Relaxed structures from a DFT study of randomly placed W vacancies in WSi2 (I4/mmm); 5.8 per 100 lattice sites, or 17% of the W sites

They can include metastable forms, forms that only their symmetry keeps from distorting, and reference structures, such as a clean host or a free molecule. Many lattices were held, and may come from another functional. Learned potentials proposed many of the starting structures, and made any amorphous part.

A periodic cell (126 Si and 52 W atoms), relaxed in PBEsol with the lattice free:
178
Lattice="-11.0644 4.7923 3.9263 6.3064 9.5474 7.8523 1.5695 7.947 -11.7609" pbc="T T T"
Si 1.655 7.857 -9.08
Si -1.452 11.201 -9.076
Si 1.202 10.786 -9.021
W -3.166 9.551 -7.85
W -0.026 6.332 -7.847
W -9.479 12.728 -7.837
Si -1.531 8.042 -6.597
Si 1.431 8.044 -6.588
Si 1.744 11.413 -6.632
Si 1.532 14.193 -6.608
Si -7.886 11.15 -6.541
Si -1.672 11.092 -6.508
Si -4.734 11.151 -6.518
Si -7.909 14.347 -6.508
Si 0.004 9.583 -5.262
Si -3.072 6.273 -5.199
Si -0.096 6.291 -5.192
Si -3.332 9.406 -5.175
Si -6.282 9.533 -5.163
Si 3.131 9.532 -5.22
Si -6.371 12.707 -5.182
Si -3.188 12.735 -5.221
Si -0.055 12.686 -5.244
Si 3.175 12.72 -5.177
Si -3.18 15.89 -5.214
Si 3.124 15.891 -5.227
Si 6.29 15.876 -5.228
W 1.553 4.781 -3.921
W 1.538 7.944 -3.919
W -1.593 7.972 -3.931
W -1.62 11.114 -3.916
W 1.557 11.139 -3.945
W -4.756 11.158 -3.899
W -7.91 14.331 -3.901
W -4.764 14.325 -3.917
W -1.585 14.321 -3.92
W 1.548 14.308 -3.927
W 4.717 14.301 -3.93
W -1.612 17.501 -3.908
W 4.72 17.479 -3.9
Si -0.149 6.241 -2.714
Si -3.234 6.443 -2.651
Si -6.192 6.507 -2.69
Si -9.415 9.614 -2.651
Si -6.477 9.718 -2.661
Si -6.429 12.661 -2.654
Si -0.035 3.218 -2.649
Si -3.26 9.457 -2.615
Si -0.019 9.541 -2.624
Si 3.096 9.529 -2.592
Si -0.037 12.708 -2.649
Si 3.126 12.729 -2.603
Si -3.175 12.752 -2.593
Si -3.167 15.887 -2.604
Si -0.014 15.916 -2.636
Si 3.133 15.905 -2.596
Si 6.302 15.889 -2.612
Si -6.381 15.961 -2.635
Si 3.158 19.103 -2.586
Si -4.762 4.803 -1.263
Si 1.547 4.785 -1.271
Si -7.862 7.927 -1.266
Si -1.548 7.939 -1.275
Si 1.456 7.854 -1.268
Si -1.579 11.149 -1.266
Si 4.71 11.119 -1.288
Si -7.959 11.189 -1.29
Si -4.718 11.156 -1.285
Si 1.483 11.188 -1.266
Si -4.774 14.319 -1.307
Si -1.462 14.311 -1.26
Si 1.421 14.308 -1.263
Si 4.698 14.307 -1.311
Si -1.517 17.443 -1.255
Si -4.729 17.509 -1.288
Si 4.742 17.523 -1.251
Si -1.486 4.889 -1.209
Si -4.83 7.904 -1.222
Si 1.496 17.44 -1.247
W 0.006 3.15 0.004
W -3.111 3.185 0.016
W -3.144 6.359 0.027
W 3.109 6.353 0.016
W -3.196 9.528 0.024
W -0.014 9.547 0.005
W 3.123 9.538 -0.001
W -6.358 9.581 0.008
W -6.33 12.734 0.014
W 3.112 12.727 -0.002
W 6.289 12.732 0.007
W -3.129 12.755 0.012
W -6.323 15.921 0.026
W -3.141 15.914 0.009
W 3.12 15.895 0.007
W -3.164 19.114 0.01
W -0.004 19.114 0.024
Si -1.589 1.517 1.242
Si -4.852 7.869 1.223
Si 1.382 14.305 1.244
Si -4.724 4.765 1.298
Si -1.457 4.815 1.294
Si 1.469 4.802 1.281
Si -7.804 4.877 1.268
Si -1.528 7.929 1.312
Si 1.496 7.895 1.288
Si -7.91 7.969 1.298
Si 4.706 11.12 1.295
Si -7.927 11.155 1.325
Si -4.725 11.157 1.319
Si -1.557 11.176 1.278
Si 1.515 11.213 1.286
Si -4.727 14.323 1.319
Si 4.686 14.307 1.292
Si -1.364 14.396 1.273
Si 1.493 17.418 1.26
Si -4.715 17.531 1.322
Si -1.557 17.482 1.286
Si -6.302 3.206 2.601
Si -9.466 6.388 2.607
Si -3.22 9.488 2.645
Si 3.1 9.54 2.605
Si -0.011 9.567 2.627
Si -6.364 12.745 2.635
Si -3.123 12.767 2.626
Si 6.274 12.791 2.648
Si -3.157 15.901 2.62
Si -0.043 6.299 2.695
Si 3.111 6.298 2.654
Si -3.222 6.431 2.674
Si -6.302 9.543 2.654
Si -0.022 12.721 2.665
Si 3.189 12.795 2.659
Si 0.136 16.053 2.745
Si -3.087 19.166 2.661
Si -6.19 6.515 2.76
W -7.882 4.788 3.91
W -4.74 4.784 3.918
W 1.554 7.939 3.928
W -7.904 7.985 3.93
W -1.589 7.989 3.942
W 4.73 7.977 3.933
W -1.596 11.143 3.938
W 1.582 11.138 3.941
W 4.741 11.144 3.925
W -4.761 11.164 3.928
W -4.751 14.319 3.935
W -1.552 14.37 3.947
W -1.604 17.514 3.934
W 1.568 14.31 3.95
Si -3.115 6.332 5.185
Si 3.109 6.322 5.175
Si -6.324 6.426 5.225
Si -6.268 9.497 5.199
Si -3.251 9.499 5.183
Si 3.144 9.549 5.228
Si -0.004 9.565 5.247
Si -6.377 12.732 5.245
Si -0.008 12.72 5.239
Si -3.134 12.773 5.241
Si 3.259 12.853 5.215
Si -3.197 15.946 5.244
Si -1.583 7.975 6.536
Si -1.622 11.145 6.538
Si 4.735 11.129 6.538
Si 1.617 11.182 6.544
Si -4.737 14.332 6.548
Si -8.035 8.087 6.591
Si -4.749 11.177 6.554
Si -1.485 14.44 6.588
W -0.006 12.749 7.845
W -6.322 9.565 7.854
W -0.004 9.577 7.851
W -3.154 12.756 7.855
W -3.149 15.928 7.854
Si -4.72 11.16 9.162
Si -1.588 11.167 9.154
Si -4.732 14.337 9.154
Si -3.135 12.767 10.464

A periodic cell (126 Si and 52 W atoms), relaxed in PBEsol with the lattice free:
178
Lattice="-11.1256 4.7379 3.9253 6.3628 9.4967 7.84 -1.5796 7.9092 -11.7631" pbc="T T T"
Si -1.564 7.901 -9.106
W -6.34 9.509 -7.848
W -3.18 9.521 -7.835
W -0.007 9.498 -7.834
Si -4.764 7.928 -6.554
Si -1.538 7.871 -6.564
Si -7.988 11.112 -6.563
Si -11.026 11.156 -6.606
Si -8.115 14.085 -6.575
Si -4.775 11.089 -6.54
Si -1.598 11.095 -6.536
Si 1.624 14.231 -6.531
Si 0.071 6.226 -5.162
Si -3.176 6.338 -5.239
Si -9.63 9.469 -5.194
Si -3.197 9.524 -5.187
Si 0 9.496 -5.234
Si -6.335 9.556 -5.217
Si -9.621 12.593 -5.166
Si -6.301 12.627 -5.185
Si -3.224 12.623 -5.186
Si -0.01 12.689 -5.229
Si -3.173 15.802 -5.202
Si 0.076 15.874 -5.176
Si 3.15 15.885 -5.171
W -1.596 4.748 -3.903
W -7.953 7.908 -3.92
W -4.778 7.913 -3.936
W -1.563 7.883 -3.931
W -7.95 11.076 -3.914
W -1.574 11.073 -3.918
W 1.609 11.09 -3.929
W -7.955 14.248 -3.939
W -4.76 14.246 -3.901
W -1.576 14.245 -3.916
W 1.618 14.243 -3.921
W -4.745 17.373 -3.905
W -1.581 17.389 -3.922
Si 0.109 6.249 -2.704
Si -9.642 9.485 -2.73
Si -3.197 9.512 -2.668
Si -6.303 9.558 -2.67
Si -9.553 12.637 -2.662
Si -3.221 12.585 -2.668
Si 0.093 15.885 -2.666
Si 0.005 3.152 -2.614
Si -6.387 6.344 -2.615
Si -3.179 6.338 -2.616
Si 0.015 9.474 -2.613
Si -6.303 12.605 -2.636
Si -0.005 12.68 -2.606
Si 3.249 12.69 -2.601
Si -9.525 15.825 -2.617
Si -6.365 15.805 -2.617
Si -3.138 15.8 -2.617
Si 3.197 15.847 -2.646
Si -6.306 19.01 -2.581
Si -4.783 4.735 -1.308
Si -1.545 4.795 -1.264
Si -1.514 7.836 -1.297
Si -4.785 7.911 -1.319
Si 1.636 7.86 -1.31
Si -7.992 7.987 -1.304
Si -7.981 11.024 -1.285
Si -4.761 11.069 -1.294
Si -1.562 11.056 -1.305
Si 1.61 11.054 -1.306
Si -7.918 14.203 -1.329
Si 1.614 14.22 -1.311
Si -1.611 14.273 -1.277
Si -4.695 17.331 -1.259
Si -1.631 17.34 -1.254
Si -7.905 17.415 -1.292
Si 1.603 17.429 -1.298
Si -11.028 8.035 -1.209
Si -4.696 14.281 -1.24
W 0.007 0.033 0.004
W -3.196 3.155 0.003
W -0.003 3.224 -0.002
W -9.538 6.343 -0.023
W -6.361 6.339 -0.006
W -3.195 6.324 -0.004
W -6.364 9.488 -0.004
W -3.179 9.463 0
W 0.023 9.45 -0.009
W 3.194 9.457 0.005
W -6.348 12.616 -0.003
W -3.156 12.641 -0.018
W 0.032 12.625 0.003
W 3.219 12.638 0.002
W -9.53 12.652 -0.022
W -6.343 15.798 0.005
W 0.022 15.82 -0.01
W 3.186 15.829 -0.007
W -6.298 18.987 0.03
W -3.158 18.986 0.002
Si 1.631 7.747 1.229
Si -1.468 7.772 1.183
Si -8.012 10.986 1.235
Si -4.66 17.295 1.215
Si -1.631 1.549 1.274
Si -7.916 4.787 1.306
Si -4.773 4.754 1.319
Si -1.594 4.786 1.294
Si 1.502 4.943 1.281
Si -4.796 7.902 1.29
Si -8.016 7.986 1.272
Si -4.744 11.042 1.31
Si -1.582 11.028 1.306
Si 1.601 11.032 1.31
Si -7.922 14.218 1.315
Si -4.755 14.213 1.288
Si 1.602 14.22 1.305
Si 4.765 14.237 1.297
Si -1.679 14.329 1.254
Si -1.573 17.43 1.298
Si -6.4 3.22 2.643
Si -3.176 3.195 2.615
Si 0 3.176 2.598
Si 3.204 6.301 2.626
Si 0.009 9.429 2.634
Si 3.199 9.485 2.603
Si -6.419 12.541 2.643
Si -3.157 12.628 2.598
Si 3.189 12.648 2.618
Si -0.011 12.652 2.61
Si -0.011 15.813 2.607
Si -9.473 6.305 2.655
Si -6.329 6.439 2.691
Si -3.218 6.498 2.692
Si -3.103 9.265 2.67
Si -6.245 9.371 2.699
Si -6.317 15.808 2.657
Si -3.262 15.896 2.69
Si -6.162 18.997 2.664
Si -0.126 6.475 2.753
Si -9.529 9.68 2.774
W -4.776 4.763 3.924
W -1.619 4.777 3.942
W 1.576 4.768 3.913
W 1.628 7.911 3.941
W -8.008 7.951 3.925
W -4.727 11.048 3.916
W -1.588 11.019 3.915
W 1.605 11.073 3.924
W 4.783 11.08 3.906
W -4.756 14.208 3.918
W -1.582 14.21 3.908
W 1.597 14.258 3.918
Si -9.503 6.323 5.216
Si -3.219 6.44 5.202
Si -0.053 6.388 5.228
Si -3.193 9.354 5.185
Si -0.046 9.419 5.181
Si -6.366 9.503 5.179
Si 3.206 9.514 5.21
Si -6.404 12.552 5.178
Si -3.167 12.626 5.233
Si 0.021 12.621 5.22
Si 3.187 12.673 5.237
Si -3.207 15.838 5.17
Si -6.269 15.866 5.189
Si -7.96 7.946 6.53
Si -4.827 7.89 6.513
Si -4.736 11.054 6.544
Si -1.587 11.054 6.528
Si -4.787 14.221 6.522
Si -1.59 14.26 6.532
Si 1.643 10.992 6.586
Si 4.741 11.064 6.572
W -0.015 12.667 7.84
W -6.336 9.501 7.853
W -6.352 12.641 7.859
W -3.167 12.675 7.855
Si 1.586 11.052 9.122
Si -1.579 11.084 9.153
Si -4.765 14.241 9.155
Si -3.101 12.747 10.495

A periodic cell (126 Si and 52 W atoms), relaxed in PBEsol with the lattice free:
178
Lattice="-4.7559 -4.7424 11.7714 -9.5094 9.4987 0.0066 -6.346 -9.5105 -7.8603" pbc="T T T"
Si -7.95 -7.933 -6.562
Si -11.089 -4.771 -6.581
Si -14.307 -1.661 -6.579
Si -9.609 -3.219 -5.278
Si -9.5 -6.305 -5.247
Si -6.384 -6.275 -5.213
Si -12.621 -3.237 -5.196
Si -15.842 0.006 -5.22
Si -12.693 -0.029 -5.236
W -7.931 -11.08 -3.928
W -11.093 -7.877 -3.943
W -7.927 -7.89 -3.941
W -4.762 -4.754 -3.941
W -14.257 -1.601 -3.939
W -11.086 -1.599 -3.926
W -14.261 1.573 -3.917
W -11.1 1.567 -3.928
Si -9.263 -3.679 -2.942
Si -6.688 -3.139 -2.885
Si -12.61 -6.251 -2.655
Si -6.347 -6.298 -2.658
Si -9.503 -6.178 -2.691
Si -12.582 -3.247 -2.658
Si -6.397 -0.062 -2.655
Si -9.548 3.164 -2.654
Si -9.52 -9.47 -2.635
Si -15.85 -3.166 -2.626
Si -3.18 -3.198 -2.639
Si -9.44 -0.094 -2.646
Si -15.856 -0.006 -2.618
Si -12.675 -0.012 -2.614
Si -12.606 3.262 -2.643
Si -11.096 -7.883 -1.333
Si -7.936 -7.879 -1.341
Si -14.265 -4.768 -1.321
Si -4.854 -4.682 -1.3
Si -4.83 -1.652 -1.301
Si -17.505 -1.642 -1.27
Si -14.248 -1.595 -1.319
Si -11.058 -1.612 -1.283
Si -1.545 -1.599 -1.282
Si -4.773 1.55 -1.308
Si -14.244 1.617 -1.316
Si -11.093 1.559 -1.316
Si -7.914 1.589 -1.328
Si -7.983 4.782 -1.277
Si -10.989 -4.641 -1.205
Si -11.016 4.833 -1.231
Si -7.907 -1.837 -1.072
Si -7.882 -4.349 -0.92
W -12.685 -9.492 -0.003
W -9.527 -9.495 -0.017
W -12.666 -6.311 -0.02
W -9.492 -6.321 0.001
W -6.367 -6.296 -0.005
W -15.855 -3.188 -0.008
W -12.687 -3.162 0.005
W -3.198 -3.163 -0.005
W -15.857 0.011 -0.017
W -12.684 -0.007 0.001
W -9.504 -0.003 0.003
W -6.354 -0.013 0
W -3.184 -0.015 0.005
W -12.669 3.193 -0.022
W -9.51 3.154 0.002
W -6.326 3.168 0.011
W -6.343 6.324 -0.001
W -9.502 9.483 0.01
Si -14.323 -7.969 1.222
Si -17.501 -1.648 1.247
Si -11.043 -11.142 1.26
Si -11.096 -7.894 1.295
Si -7.925 -7.925 1.269
Si -14.265 -4.771 1.307
Si -17.532 -4.732 1.27
Si -11.057 -4.729 1.287
Si -4.806 -4.731 1.287
Si -10.988 -1.687 1.271
Si -4.869 -1.679 1.278
Si -14.286 -1.559 1.308
Si -1.534 -1.636 1.261
Si -14.277 1.611 1.278
Si -11.122 1.58 1.294
Si -7.904 1.61 1.328
Si -4.747 1.575 1.298
Si -11.047 4.809 1.263
Si -7.998 4.807 1.263
Si -7.93 -1.538 1.358
Si -7.922 -4.808 1.487
Si -12.643 -9.531 2.593
Si -9.455 -9.45 2.643
Si -9.434 -6.378 2.641
Si -6.419 -6.377 2.646
Si -15.893 -6.303 2.595
Si -12.668 -6.336 2.591
Si -19.031 -3.181 2.629
Si -15.845 -3.185 2.616
Si -12.675 -3.15 2.629
Si -3.19 -3.146 2.625
Si -15.914 0.031 2.635
Si -12.672 -0.03 2.606
Si -9.521 0.019 2.633
Si -6.33 0.028 2.629
Si -3.18 -0.028 2.596
Si -12.699 3.198 2.595
Si -9.517 3.164 2.621
Si -9.508 6.352 2.64
Si -9.439 -3.21 2.666
Si -6.419 -3.207 2.682
Si -6.316 3.234 2.659
W -11.107 -11.108 3.911
W -14.269 -7.923 3.9
W -11.088 -7.93 3.912
W -14.239 -4.765 3.921
W -11.083 -4.764 3.925
W -17.449 -4.738 3.91
W -4.765 -4.733 3.934
W -17.445 -1.596 3.909
W -14.289 -1.58 3.931
W -11.085 -1.579 3.924
W -4.757 -1.564 3.933
W -7.93 -1.547 3.945
W -14.29 1.587 3.906
W -11.121 1.595 3.924
W -11.107 4.766 3.929
W -7.933 4.758 3.916
W -7.93 1.589 3.952
Si -15.967 0.093 5.125
Si -12.689 -9.503 5.212
Si -9.478 -9.485 5.185
Si -12.678 -6.361 5.235
Si -15.862 -6.309 5.216
Si -9.304 -6.348 5.178
Si -6.456 -6.261 5.193
Si -15.823 -3.203 5.235
Si -9.456 -3.241 5.19
Si -6.431 -3.196 5.197
Si -3.183 -3.152 5.218
Si -19.024 -3.141 5.249
Si -12.688 -3.125 5.24
Si -12.698 -0.013 5.22
Si -9.527 0.02 5.227
Si -12.701 3.132 5.25
Si -9.539 3.185 5.247
Si -6.314 0.014 5.251
Si -11.012 -7.862 6.477
Si -14.328 1.577 6.548
Si -7.799 -8.026 6.624
Si -14.173 -4.83 6.593
Si -11.13 -4.801 6.563
Si -7.935 -4.743 6.574
Si -4.725 -4.723 6.57
Si -17.399 -1.554 6.581
Si -11.033 -1.561 6.562
Si -4.723 -1.645 6.576
Si -14.384 -1.496 6.562
Si -7.975 -1.507 6.593
Si -11.036 1.526 6.579
Si -7.938 1.579 6.579
Si -11.185 4.797 6.6
W -9.511 -6.314 7.838
W -12.676 -3.189 7.838
W -12.692 -0.009 7.842
W -6.365 -6.333 7.85
W -6.335 -3.172 7.854
W -9.494 -3.148 7.856
W -12.703 3.152 7.865
W -9.513 3.166 7.851
Si -4.684 -4.683 9.11
Si -11.055 -1.529 9.12
Si -7.979 -1.508 9.113
Si -14.391 1.474 9.058
Si -11.041 1.534 9.111
Si -7.933 -4.768 9.185
Si -6.37 -3.164 10.461
Si -9.524 -0.001 10.473
Si -12.77 3.051 10.501
W -7.923 -1.563 11.754
